Relaxed structures from a DFT study of randomly placed B atoms on Si sites in CoSi2 (Fm-3m); 12.1 per 100 lattice sites, or 18% of the Si sites

They can include metastable forms, forms that only their symmetry keeps from distorting, and reference structures, such as a clean host or a free molecule. Many lattices were held, and may come from another functional. Learned potentials proposed many of the starting structures, and made any amorphous part.

A periodic cell (25 B, 69 Co and 113 Si atoms), relaxed in PBEsol with the lattice free:
207
Lattice="5.4584 -7.8056 7.8243 -10.4512 -7.5609 -2.6726 7.8823 -7.7809 -10.2031" pbc="T T T"
Si -1.201 -14.033 -11.365
Co 2.892 -13.045 -10.493
Co -0.133 -15.662 -10.005
Co -2.282 -12.441 -9.954
Co 4.955 -9.931 -10.012
B -1.568 -17.106 -9.375
B 6.259 -11.325 -9.181
Si 1.544 -14.193 -9.054
Si -3.784 -14.079 -9.11
Si 4.107 -11.71 -9.039
Si 1.477 -11.589 -8.966
Si 1.538 -16.615 -8.861
Si 4.154 -14.173 -8.9
Si 6.741 -9.234 -8.934
Si -1.042 -13.937 -8.818
B -0.756 -11.788 -8.622
Co -2.297 -15.59 -7.95
Co 5.145 -7.951 -7.973
Co -0.219 -17.675 -7.931
Co -5.201 -12.724 -7.879
Co 7.759 -10.905 -7.885
Co -2.317 -10.47 -7.873
Co 2.985 -10.126 -7.905
Co 5.698 -12.754 -7.785
Co 0.575 -13.075 -7.392
Co 2.721 -15.123 -7.294
B 1.059 -19.029 -6.852
B 4.311 -13.901 -6.671
Si -6.575 -11.313 -6.661
Si -3.756 -14.191 -6.578
Si 3.989 -6.38 -6.646
Si -3.777 -11.605 -6.472
Si 6.652 -9.176 -6.475
Si 1.227 -16.768 -6.409
Si -1.021 -11.664 -6.371
Si 9.225 -11.729 -6.433
Si 4.174 -11.633 -6.446
Si -1.132 -9.071 -6.391
Si 1.48 -8.936 -6.418
Si 3.847 -16.921 -6.318
Si -1.522 -16.806 -6.294
Si 6.361 -16.72 -6.259
Si -1.035 -14.335 -6.267
Si 1.674 -11.439 -6.337
Si 4.067 -8.959 -6.289
Si 6.537 -14.234 -6.213
Si 6.721 -11.726 -6.054
B 1.134 -14.584 -5.994
Co 2.728 -13.276 -5.563
Co 2.434 -18.492 -5.536
Co -5.269 -10.203 -5.24
Co -2.584 -7.709 -5.235
Co -2.434 -12.98 -5.123
Co 2.737 -7.503 -5.104
Co 4.853 -15.374 -5.007
Co 0.327 -10.38 -4.897
Co 5.421 -10.282 -4.941
Co -0.114 -15.911 -4.728
Co 7.943 -13.088 -4.73
Si -3.866 -11.499 -4.055
Si -3.942 -6.272 -4.095
Si 1.837 -16.914 -3.967
B 6.575 -8.867 -4.043
Si 4.146 -19.168 -3.941
Si 1.364 -14.288 -3.887
Si 3.819 -11.507 -3.895
Si -8.992 -8.891 -3.913
Si -6.407 -8.745 -3.939
Si 1.291 -8.662 -3.855
Si 6.863 -19.313 -3.755
Si 6.496 -16.637 -3.771
Si -3.787 -14.222 -3.775
B 9.47 -14.077 -3.775
Si -3.863 -8.963 -3.839
Si -1.28 -9.023 -3.793
Si 3.927 -8.94 -3.834
Si -1.359 -6.385 -3.787
Si 1.349 -3.711 -3.792
Si 1.729 -19.403 -3.673
Si 9.409 -16.444 -3.703
Si 6.248 -13.984 -3.68
Si 3.881 -13.832 -3.707
Si -1.128 -11.725 -3.737
Si 9.403 -11.719 -3.734
Si 4.061 -6.346 -3.679
Si 1.443 -6.22 -3.672
B -6.094 -11.64 -3.638
B 4.352 -16.874 -3.481
Si -1.332 -14.377 -3.543
Si 6.761 -11.395 -3.451
B -1.528 -16.532 -3.389
B 12.462 -14.523 -3.382
B 0.994 -11.721 -3.448
Co -7.582 -10.378 -2.853
Co 2.292 -10.328 -2.864
Co 7.907 -15.126 -2.77
Co 11.13 -13.045 -2.811
Co 0.2 -17.774 -2.733
Co 3.009 -15.571 -2.722
Co -2.593 -10.501 -2.479
Co 5.428 -7.891 -2.531
Co -10.228 -7.675 -2.487
Co -5.036 -7.395 -2.478
Co 5.426 -18.197 -2.358
Co -4.785 -12.665 -2.437
Co -0.024 -7.579 -2.42
Co -2.945 -5.133 -2.387
Co 0.129 -13.172 -2.335
Co 5.122 -12.484 -2.206
Co 2.834 -4.8 -2.244
Co -2.793 -15.507 -2.043
Co 8.328 -10.519 -1.95
B -4.214 -14.262 -1.604
B 3.582 -11.274 -1.614
B 9.049 -16.395 -1.519
Si 9.462 -14.248 -1.421
Si -6.328 -11.462 -1.372
Si 3.841 -9.113 -1.382
Si -4.049 -3.453 -1.35
Si 1.441 -19.016 -1.264
Si 6.913 -16.7 -1.262
Si -0.97 -16.55 -1.32
Si 1.853 -14.203 -1.335
Si 9.844 -11.874 -1.321
Si 1.458 -11.667 -1.288
Si -9.027 -9.238 -1.345
Si -6.466 -8.927 -1.333
Si -3.792 -8.929 -1.294
Si -6.655 -6.422 -1.309
B 1.699 -16.735 -1.221
Si 4.188 -16.738 -1.229
Si 12.11 -14.378 -1.176
Si 4.268 -14.308 -1.209
B -1.259 -14.229 -1.218
Si 6.713 -13.971 -1.223
B 6.719 -11.652 -1.167
Si -1.204 -9.18 -1.176
Si 1.281 -9.031 -1.213
Si 4.129 -6.361 -1.193
Si -1.374 -6.286 -1.157
Si -1.277 -11.789 -1.1
B -4.015 -11.372 -1.077
Si 6.684 -9.21 -1.099
B -3.588 -6.672 -1.053
Si 1.317 -6.297 -1.114
Si 1.121 -3.814 -1.113
Si -1.513 -3.714 -1.113
Co -2.963 -13.191 -0.526
Co 5.095 -10.699 -0.342
Co 0.369 -15.287 -0.19
Co 3.193 -12.682 -0.151
Co 8.185 -12.716 -0.148
Co 2.702 -7.71 0.023
Co 5.594 -15.496 0.097
Co -5.121 -10.146 0.052
Co -2.424 -7.793 0.124
Co 0.149 -10.584 0.229
Co -0.173 -4.869 0.418
Si -1.202 -13.98 0.991
Si 1.617 -16.77 1.138
Si -3.768 -11.615 1.103
B 6.299 -9.424 1.067
Si -1.025 -16.581 1.219
Si 1.682 -14.095 1.212
Si 6.705 -11.559 1.17
Si 4.149 -9.099 1.208
Si 6.89 -14.099 1.35
Si 1.833 -11.529 1.324
Si -6.499 -11.418 1.286
Si 4.117 -6.506 1.318
B 1.568 -4.004 1.322
Si 4.254 -14.182 1.387
Si -3.811 -14.058 1.363
Si 9.35 -11.549 1.366
Si -1.098 -9.127 1.392
Si 1.51 -9.047 1.443
Si -3.853 -8.912 1.421
Si 1.372 -6.418 1.407
Si 4.241 -11.613 1.522
Si -1.075 -6.648 1.455
B -1.176 -11.356 1.558
Co 0.178 -12.661 2.272
Co 7.825 -10.07 2.435
Co -2.356 -15.3 2.532
Co -2.565 -10.361 2.543
Co 5.621 -7.913 2.46
Co 2.784 -5.19 2.573
Co 5.539 -12.881 2.765
Co -5.423 -12.825 2.805
Co 3.038 -10.213 2.807
Co 0.19 -7.866 2.924
Si -0.977 -14.034 3.8
Si -3.699 -11.718 3.8
Si -1.068 -11.486 3.813
Si 4.185 -6.584 3.753
Si -3.714 -14.139 3.908
Si 1.479 -11.474 3.908
Si 4.075 -11.701 4.119
Si 6.62 -9.057 4.08
Si 1.931 -8.816 4.082
B 4.224 -8.849 4.077
Si 1.524 -6.395 4.102
Co 0.157 -9.922 5.085
Co -2.336 -12.833 5.175
Co 5.302 -10.321 5.351
Co 3.117 -7.273 5.531
Si 4.147 -8.9 6.592

A periodic cell (25 B, 69 Co and 113 Si atoms), relaxed in PBEsol with the lattice free:
207
Lattice="7.681 7.725 -5.1825 -10.3709 7.8076 -2.6617 0.0216 7.7354 13.0047" pbc="T T T"
Si -4.08 14.143 -6.456
Si -1.388 14.17 -6.538
Co -2.657 12.913 -5.191
Co 7.562 7.674 -5.088
Co -0.306 10.08 -5.055
Co -5.056 10.355 -4.644
B -3.721 11.743 -4.041
B -3.624 8.901 -3.941
Si 3.72 8.914 -3.894
Si 1.185 8.95 -3.942
Si 1.08 11.583 -3.859
Si -1.574 16.868 -3.87
Si -6.738 9.17 -3.829
Si -1.549 11.503 -3.797
Si 3.712 11.583 -3.793
B -6.722 11.712 -3.78
Si -4.06 13.964 -3.786
Si -1.508 14.239 -3.778
Si 1.09 14.169 -3.846
Si 6.225 8.921 -3.733
B -1.821 9.286 -3.615
Co -0.542 7.693 -2.957
Co -5.127 8.036 -2.698
Co -5.068 12.29 -2.671
Co 2.388 10.218 -2.555
Co -8.111 10.473 -2.61
Co -3.187 10.4 -2.529
Co -0.245 12.853 -2.458
Co 4.814 7.425 -2.311
Co -3.022 15.326 -2.279
Co 2.552 5.484 -2.12
Si -1.508 9.034 -1.453
B -4.116 13.666 -1.523
Si -6.346 13.993 -1.521
B -1.139 6.622 -1.394
B 0.885 6.58 -1.412
Si 1.051 8.787 -1.419
Si -1.408 16.816 -1.354
B -3.963 16.859 -1.368
Si -3.878 3.904 -1.345
Si -6.484 6.529 -1.33
Si -3.79 6.45 -1.296
Si -6.689 9.06 -1.325
Si 3.858 9.152 -1.283
Si -6.665 11.519 -1.34
Si -1.38 4.051 -1.207
Si -9.285 9.134 -1.231
Si 1.049 11.505 -1.218
Si -1.674 11.607 -1.184
Si 3.639 11.574 -1.237
Si -1.441 14.238 -1.172
Si 1.053 14.335 -1.192
Si 1.105 4.131 -1.126
Si -3.826 8.811 -1.061
Si 6.296 8.776 -1.139
B -3.881 11.836 -1.097
B 4.145 5.825 -1.012
Co -2.816 18.336 -0.506
Co 2.808 7.378 -0.421
Co -4.858 15.208 -0.311
Co -5.162 10.323 -0.184
Co 5.444 10.585 -0.118
Co -5.182 5.197 -0.001
Co 2.347 12.9 0.047
Co -2.585 2.664 0.131
Co -0.366 5.659 0.087
Co -7.917 7.812 0.059
Co -0.267 10.049 0.1
Co -3.023 13.194 0.134
Co -2.227 7.56 0.209
Co -0.277 15.711 0.222
B -1.607 17.254 0.772
Si -3.86 16.888 0.913
Si 1.419 16.9 0.947
Si 1.473 8.911 1.041
Si 1.447 6.423 1.068
B -9.004 11.522 1.05
Si -6.562 14.243 1.095
Si -1.36 19.366 1.065
B -1.331 4.175 1.176
Si 4.131 8.958 1.187
Si -3.968 11.513 1.226
Si -6.502 11.696 1.182
Si -3.888 8.939 1.309
Si 1.117 11.539 1.342
Si 3.863 11.655 1.258
Si 6.399 12.182 1.273
Si 3.718 14.27 1.307
Si 0.886 3.917 1.378
Si -3.8 6.371 1.399
Si -6.511 9.081 1.357
Si -1.432 11.564 1.369
Si -1.417 14.129 1.372
Si 1.12 14.234 1.359
B -3.617 14.706 1.368
B -1.617 9.138 1.49
B -1.548 6.174 1.623
Co -0.228 7.702 1.993
Co -4.879 13.292 2.224
Co -2.236 15.974 2.184
Co -0.178 17.788 2.274
Co 2.645 10.19 2.432
Co 2.458 5.083 2.541
Co -7.909 10.492 2.496
Co -2.642 20.616 2.502
Co 2.412 15.698 2.57
Co -5.248 7.751 2.663
Co -2.75 10.28 2.68
Co 4.977 13.065 2.657
Co -0.387 2.724 2.842
Co -2.428 4.899 2.788
Co -0.196 12.947 2.783
B -1.229 6.552 3.514
B -1.366 14.602 3.519
Si 1.109 6.479 3.607
Si 1.245 8.925 3.633
Si -9.125 12.128 3.595
Si -3.588 14.497 3.648
Si -3.83 16.91 3.584
Si -1.254 8.836 3.703
Si -6.378 11.653 3.708
Si -6.344 14.308 3.749
Si 3.884 8.88 3.789
B -6.556 9.119 3.815
Si 3.752 11.643 3.844
Si 6.365 11.651 3.788
Si -3.748 12.003 3.776
Si -6.471 16.818 3.839
Si -1.365 19.307 3.813
Si -3.977 19.354 3.839
Si -3.911 6.329 3.906
Si -1.3 11.414 3.945
Si 1.28 11.529 3.866
Si 6.442 14.23 3.902
Si 1.261 14.283 3.892
Si -1.255 16.827 3.945
Si -3.778 8.773 3.965
Si 3.688 14.272 3.968
B 1.159 16.785 3.994
Si -0.71 4.497 4.16
Co -4.911 10.438 4.887
Co -2.091 13.29 4.934
Co 5.117 10.238 5.021
Co -7.606 12.978 5.041
Co -2.309 7.426 5.109
Co 0.07 10.11 5.11
Co -0.2 15.336 5.075
Co -0.018 20.565 5.139
Co 2.388 7.622 5.163
Co 5.112 15.486 5.24
Co -4.937 15.687 5.185
Co -2.764 17.965 5.245
Co 2.465 18.052 5.177
Co 2.307 12.887 5.363
Co -0.032 6.185 5.524
B 1.212 14.412 6.219
B 1.291 11.327 6.266
Si 3.826 11.547 6.311
Si -3.662 11.749 6.321
Si -3.76 9.084 6.437
Si -6.381 11.627 6.361
Si -0.971 11.629 6.426
Si -8.974 14.217 6.371
Si -6.364 14.291 6.408
Si -1.387 16.683 6.434
Si 1.158 16.657 6.376
Si -1.26 8.924 6.467
Si 3.84 14.11 6.503
Si -3.625 14.269 6.451
Si -1.375 19.317 6.505
Si 1.442 9.152 6.599
Si 6.366 14.079 6.554
Si 3.768 16.753 6.555
Si -6.371 16.889 6.565
Si -3.968 19.297 6.646
Si 1.154 19.27 6.596
B 1.557 6.463 6.746
Si -0.992 14.127 6.704
B -1.482 6.621 6.846
Si -3.832 16.77 6.904
Co 0.71 12.871 7.524
Co 0.111 7.674 7.672
Co -2.436 10.445 7.712
Co -5.059 12.936 7.686
Co 2.375 15.25 7.73
Co -7.756 15.542 7.739
Co 4.968 12.639 7.932
Co 2.727 10.56 7.968
Co -2.166 15.427 8.176
B -0.863 13.871 8.77
Si -6.474 11.477 8.891
Si -1.109 11.753 8.994
Si -3.819 9.127 9.055
Si -1.229 9.06 9.096
Si 1.312 9.063 9.114
Si -3.777 11.701 9.102
Si 3.733 14.09 9.091
Si -9.072 14.212 9.063
Si -6.43 14.234 9.051
Si -3.914 14.33 9.066
Si 1.204 14.188 9.343
Si 1.434 11.697 9.362
Si 3.911 11.598 9.681
Co -2.267 13.301 10.21
Co -0.003 10.449 10.472
Si 1.186 8.954 11.716
Si -1.312 9.088 11.745

A periodic cell (25 B, 69 Co and 113 Si atoms), relaxed in PBEsol with the lattice free:
207
Lattice="7.6949 7.7319 -5.1808 -10.3752 7.805 -2.6536 0.0201 7.7421 12.9981" pbc="T T T"
Si -1.375 14.166 -6.531
Si -4.067 14.144 -6.444
Co -2.644 12.911 -5.184
Co 7.579 7.674 -5.087
Co -0.299 10.064 -5.032
Co -5.054 10.353 -4.645
B -3.718 11.74 -4.041
Si 3.727 6.36 -3.891
B -3.625 8.902 -3.942
Si 3.743 8.92 -3.878
Si 1.216 8.96 -3.925
Si -1.555 16.879 -3.872
Si -6.746 9.181 -3.828
Si -1.542 11.502 -3.786
Si 1.096 11.58 -3.845
Si 3.726 11.593 -3.779
B -6.72 11.703 -3.776
Si -4.049 13.96 -3.78
Si -1.496 14.238 -3.771
Si 1.1 14.171 -3.836
Si 6.243 8.922 -3.726
B -1.826 9.292 -3.609
Co -0.531 7.72 -2.964
Co -5.132 8.042 -2.704
Co -5.067 12.285 -2.673
Co -8.123 10.476 -2.605
Co 2.418 10.226 -2.532
Co -3.19 10.401 -2.525
Co -0.228 12.848 -2.451
Co 4.846 7.444 -2.307
Co -3.012 15.297 -2.254
Co 2.549 5.479 -2.111
B -4.122 13.658 -1.521
Si -6.347 13.99 -1.52
B 0.893 6.592 -1.41
B -1.121 6.668 -1.397
Si 1.062 8.803 -1.411
Si -1.504 9.04 -1.441
B -3.964 16.838 -1.366
Si -1.397 16.815 -1.355
Si -3.888 3.897 -1.33
Si -3.805 6.446 -1.296
Si -6.488 6.527 -1.328
Si -6.694 9.058 -1.323
Si 3.891 9.159 -1.261
Si -6.665 11.517 -1.346
Si -1.389 4.048 -1.203
Si -9.288 9.13 -1.23
Si 1.075 11.517 -1.204
Si -1.667 11.61 -1.181
Si 3.679 11.582 -1.208
Si -1.409 14.236 -1.163
Si 1.075 14.331 -1.185
Si 1.09 4.138 -1.121
Si -3.83 8.808 -1.063
Si 6.328 8.778 -1.119
B -3.882 11.834 -1.092
B 4.155 5.833 -1.025
Co -2.829 18.337 -0.531
Co 2.818 7.383 -0.426
Co -4.862 15.196 -0.29
Co -5.164 10.321 -0.185
Co 5.48 10.57 -0.054
Co -5.193 5.192 0.005
Co -2.585 2.665 0.142
Co -0.372 5.672 0.074
Co -7.919 7.807 0.062
Co -0.255 10.067 0.103
Co 2.369 12.907 0.067
Co -3.011 13.205 0.126
Co -2.237 7.556 0.201
Co -0.263 15.717 0.227
B -1.608 17.259 0.761
Si -3.856 16.893 0.911
Si 1.434 16.915 0.925
Si 1.476 8.92 1.047
Si 1.446 6.427 1.054
B -9.01 11.527 1.054
Si -6.579 14.24 1.097
Si -1.359 19.37 1.052
B -1.331 4.191 1.179
Si 4.132 8.952 1.205
Si -3.966 11.521 1.214
Si -6.505 11.693 1.176
Si -3.893 8.939 1.308
Si 3.879 11.661 1.279
Si 6.415 12.22 1.28
Si 3.734 14.29 1.314
Si 0.878 3.919 1.377
Si -3.81 6.373 1.402
Si -6.513 9.078 1.359
Si -1.423 11.577 1.373
Si 1.126 11.551 1.357
Si -1.409 14.139 1.379
Si 1.13 14.24 1.37
B -3.604 14.716 1.369
B -1.618 9.14 1.474
B -1.551 6.178 1.613
Co -0.231 7.706 1.979
Co -4.874 13.307 2.208
Co -2.229 15.987 2.184
Co -0.169 17.791 2.258
Co 2.652 10.196 2.444
Co 2.456 5.084 2.527
Co -7.912 10.495 2.499
Co -2.631 20.622 2.502
Co 2.416 15.722 2.567
Co -5.252 7.751 2.667
Co -2.746 10.286 2.668
Co 4.99 13.084 2.667
Co -0.385 2.723 2.843
Co -2.434 4.913 2.783
Co -0.192 12.96 2.8
B -1.228 6.56 3.508
B -1.367 14.615 3.525
Si 1.105 6.479 3.598
Si 1.245 8.928 3.631
Si -9.133 12.134 3.588
Si -3.589 14.506 3.646
Si -3.823 16.918 3.598
Si -1.253 8.839 3.692
Si -6.38 11.662 3.702
Si -6.345 14.311 3.746
Si 3.89 8.883 3.798
B -6.558 9.133 3.802
Si 3.761 11.658 3.85
Si 6.378 11.66 3.785
Si -3.746 12.012 3.762
Si -6.475 16.826 3.84
Si -1.348 19.314 3.808
Si -3.967 19.364 3.845
Si -3.914 6.331 3.914
Si -1.299 11.418 3.944
Si 1.285 11.533 3.88
Si 6.456 14.247 3.907
Si 1.276 14.3 3.895
Si -1.236 16.833 3.943
Si -3.776 8.78 3.957
Si 3.697 14.29 3.973
B 1.164 16.786 4.003
Si -0.721 4.494 4.16
Co -4.907 10.45 4.874
Co -2.092 13.295 4.932
Co 5.13 10.246 5.018
Co -7.614 12.981 5.036
Co -2.31 7.439 5.107
Co 0.066 10.107 5.106
Co -0.192 15.338 5.081
Co 0 20.571 5.138
Co 2.386 7.624 5.155
Co 5.121 15.501 5.242
Co -4.951 15.682 5.179
Co -2.736 17.983 5.242
Co 2.468 18.062 5.182
Co 2.318 12.898 5.365
Co -0.038 6.194 5.517
B 1.224 14.419 6.234
B 1.29 11.332 6.256
Si 3.841 11.558 6.315
Si -3.658 11.76 6.311
Si -3.765 9.097 6.433
Si -6.382 11.634 6.353
Si -0.97 11.63 6.427
Si -8.978 14.22 6.371
Si -6.371 14.293 6.407
Si -3.626 14.277 6.447
Si -1.38 16.687 6.435
Si 1.167 16.66 6.382
Si -1.266 8.936 6.47
Si 3.851 14.124 6.508
Si 6.38 14.089 6.549
Si -1.358 19.323 6.512
Si 1.441 9.153 6.596
Si 3.778 16.764 6.562
Si -6.379 16.894 6.558
Si -3.959 19.302 6.643
Si 1.158 19.272 6.606
B 1.55 6.475 6.741
Si -0.987 14.128 6.706
B -1.488 6.637 6.847
Si -3.831 16.779 6.885
Co 0.714 12.865 7.525
Co 0.106 7.685 7.673
Co -2.443 10.457 7.716
Co -5.058 12.939 7.682
Co 2.393 15.265 7.74
Co -7.761 15.547 7.739
Co 4.982 12.656 7.932
Co 2.714 10.576 7.956
Co -2.165 15.436 8.173
B -0.857 13.885 8.772
Si -6.476 11.476 8.881
Si -1.113 11.766 8.998
Si -6.432 14.237 9.047
Si -3.825 9.138 9.056
Si -1.236 9.069 9.098
Si 1.308 9.072 9.111
Si -3.782 11.71 9.109
Si -9.074 14.211 9.063
Si -3.915 14.34 9.06
Si 1.211 14.197 9.338
Si 1.431 11.703 9.369
Si 3.914 11.607 9.668
Co -2.264 13.322 10.211
Co -0.01 10.455 10.473
Si 1.183 8.956 11.71
Si -1.315 9.095 11.748

A periodic cell (25 B, 69 Co and 113 Si atoms), relaxed in PBEsol with the lattice free:
207
Lattice="10.3332 -2.4496 7.7599 2.7381 13.0039 0.0459 -5.1539 2.5825 12.9607" pbc="T T T"
Co 0.061 0.041 0.037
Si 1.366 1.422 1.319
Si 4.062 11.574 1.283
Si 1.233 4.032 1.45
Si 1.07 6.481 1.548
Si 1.348 8.957 1.553
Co 3.04 5.331 2.114
Co 2.588 -0.056 2.564
Co 2.738 10.315 2.613
Co 0.137 2.713 2.828
Si 3.951 3.915 3.752
Si 4.164 6.49 3.795
Si 1.469 11.673 3.835
Si 1.158 1.058 3.901
Si -1.359 1.306 3.887
Si 3.872 1.291 3.912
Si 1.669 6.37 3.896
Si 4.152 9.058 3.86
Si 6.663 6.457 3.966
Si 6.667 9.105 4.047
Si 3.991 11.607 3.986
B 0.868 4.155 4.095
Si 1.425 9.183 4.088
Si 6.523 11.743 4.11
B 6.096 1.061 4.298
Co 2.237 2.808 4.776
Co -0.145 5.688 5.057
Co 2.867 7.803 5.208
Co 7.942 7.712 5.312
Co 5.313 10.307 5.333
Co 5.265 5.02 5.376
Co 0.098 10.858 5.449
Co 2.481 12.877 5.359
Co 4.886 0.043 5.588
B 3.527 3.905 5.981
Si 9.032 3.658 6.107
Si 3.645 1.757 6.342
Si 1.258 4.132 6.306
Si 1.182 1.355 6.397
Si 6.371 1.586 6.441
B 6.736 3.877 6.365
Si -1.334 4.208 6.401
Si 9.346 6.322 6.438
B 6.646 9.058 6.411
Si -1.341 1.457 6.465
Si 1.404 6.62 6.491
Si 6.757 6.301 6.628
B -1.403 6.559 6.596
Si 4.227 6.611 6.57
Si 1.492 9.242 6.551
Si 3.985 11.726 6.564
B 9.052 1.339 6.71
Si 4.179 9.044 6.71
Si 9.134 9.074 6.659
Si 6.565 11.404 6.733
Si 9.056 11.619 6.704
B 1.628 11.534 6.765
Co 4.916 3.269 7.337
Co 0.139 12.808 7.487
Co 2.841 5.172 7.598
Co 7.635 0.137 7.745
Co 2.732 0.169 7.653
Co -0.002 2.814 7.676
Co 8.223 4.8 7.804
Co 0.087 7.894 7.776
Co 10.475 7.724 7.85
Co 2.792 10.412 7.922
Co 9.974 2.893 7.968
Co 5.773 7.875 8.074
Co 7.687 10.004 8.094
Si 6.412 4.123 8.804
B 6.977 6.274 8.794
Si -1.292 1.368 8.95
Si -1.422 4.047 8.949
Si -1.38 6.615 8.868
Si -1.133 11.655 8.921
Si 1.359 1.517 9.045
Si 6.35 1.529 8.96
Si 3.859 1.622 9.015
Si 1.403 6.527 9.014
Si 3.97 6.67 9.046
Si 9.029 -1.192 9.118
Si 9.013 1.25 9.077
Si 1.339 4.028 9.092
B 9.353 9.044 9.088
Si 11.726 9.177 9.067
Si 9.063 11.724 9.131
Si 1.465 11.794 9.139
Si 4.092 11.854 9.093
Si 3.965 4.153 9.198
Si 9.134 6.424 9.165
Si -1.064 9.197 9.229
Si 1.378 9.233 9.182
Si 4.125 9.175 9.236
Si 6.563 11.715 9.217
B 6.279 9.427 9.392
B 9.27 4.223 9.497
Co 7.597 7.966 9.788
Co 7.802 2.871 10.018
Co -0.101 5.315 10.248
Co -2.758 8.143 10.197
Co 5.093 0.242 10.35
Co -2.648 2.661 10.282
Co 5.535 5.581 10.257
Co 2.593 7.862 10.444
Co 10.387 10.429 10.364
Co 2.838 13.162 10.352
Co 2.679 2.938 10.604
Co 5.215 10.588 10.636
Co 0.037 10.82 10.743
Co 10.24 5.309 10.927
B 8.921 3.882 11.297
Si 9.085 8.839 11.309
Si -1.417 6.667 11.429
B 1.621 12.019 11.444
Si 6.453 1.621 11.572
Si 9.022 1.678 11.61
Si -1.26 3.994 11.64
B 1.033 4.056 11.558
Si 4.259 4.146 11.643
Si 6.777 4.174 11.621
Si 4.027 6.621 11.622
Si 6.945 6.719 11.584
Si 6.684 9.22 11.58
Si 9.206 11.919 11.636
Si 1.382 1.427 11.701
Si -3.836 4.02 11.709
Si 1.203 6.478 11.655
Si 1.204 9.083 11.743
Si -1.295 9.178 11.728
Si -1.075 14.302 11.725
Si 1.428 14.308 11.65
Si 3.805 9.27 11.798
Si 3.902 1.46 11.856
Si 6.69 11.793 11.876
Si 3.877 11.86 11.881
B 9.594 6.87 12.099
B -1.409 11.376 12.089
Co 2.62 5.121 12.734
Co 8.444 5.326 12.701
Co 0.21 12.614 12.745
Co 7.719 0.306 12.893
Co -0.016 2.644 12.908
Co 5.398 7.904 12.932
Co 8.263 10.269 12.945
Co -2.379 5.582 13.142
Co -0.286 7.639 13.147
Co 2.191 10.68 13.088
Co 5.42 3.08 13.224
Co -2.496 10.065 13.355
Co 5.548 12.945 13.449
B 7.062 4.319 13.816
Si 1.396 3.905 14.019
Si 4 6.4 14.061
Si 6.713 6.468 14.127
B 6.946 11.495 14.062
B 3.716 3.945 14.206
Si 1.327 6.404 14.237
Si 1.316 8.887 14.214
Si 9.125 11.877 14.226
Si 1.397 14.193 14.166
Si 6.336 1.337 14.268
Si -1.216 3.987 14.317
Si 9.217 6.816 14.274
Si 4.014 9.242 14.254
Si 6.741 9.229 14.256
Si -1.112 11.589 14.256
Si 3.76 11.783 14.343
Si 1.261 1.411 14.376
Si 3.79 1.754 14.373
B -0.877 9.299 14.434
B -0.872 6.219 14.546
B 8.952 8.991 14.534
B 1.479 12.015 14.47
Co 5.459 4.852 15.008
Co 7.434 2.981 15.306
Co 4.856 0.035 15.427
Co 0.431 10.472 15.421
Co 5.469 10.735 15.391
Co 2.779 7.754 15.477
Co 2.662 13.139 15.7
Co 2.269 2.996 15.833
Co 0.385 4.96 15.766
Co 7.663 7.702 15.761
B 6.339 6.228 16.346
Si 4.085 3.933 16.45
Si 4.143 6.365 16.578
Si 6.303 1.477 16.789
Si 4.121 9.122 16.802
Si 9.17 11.798 16.791
Si 3.725 1.424 16.934
Si 6.445 4.115 16.937
Si 1.476 6.542 16.921
Si 6.627 9.327 16.87
Si 4.026 11.744 16.946
Si 1.146 1.449 17.058
Si 6.65 11.761 17.056
Co 2.636 4.89 17.795
Co 5.583 7.575 17.84
Co 5.044 2.89 18.211
Co 8.152 10.299 18.327
Co 5.278 13.041 18.313
Si 3.858 1.446 19.474
Si 6.307 4.165 19.562
Si 6.736 9.046 19.554
Si 6.676 11.713 19.551
Si 6.431 6.588 19.681
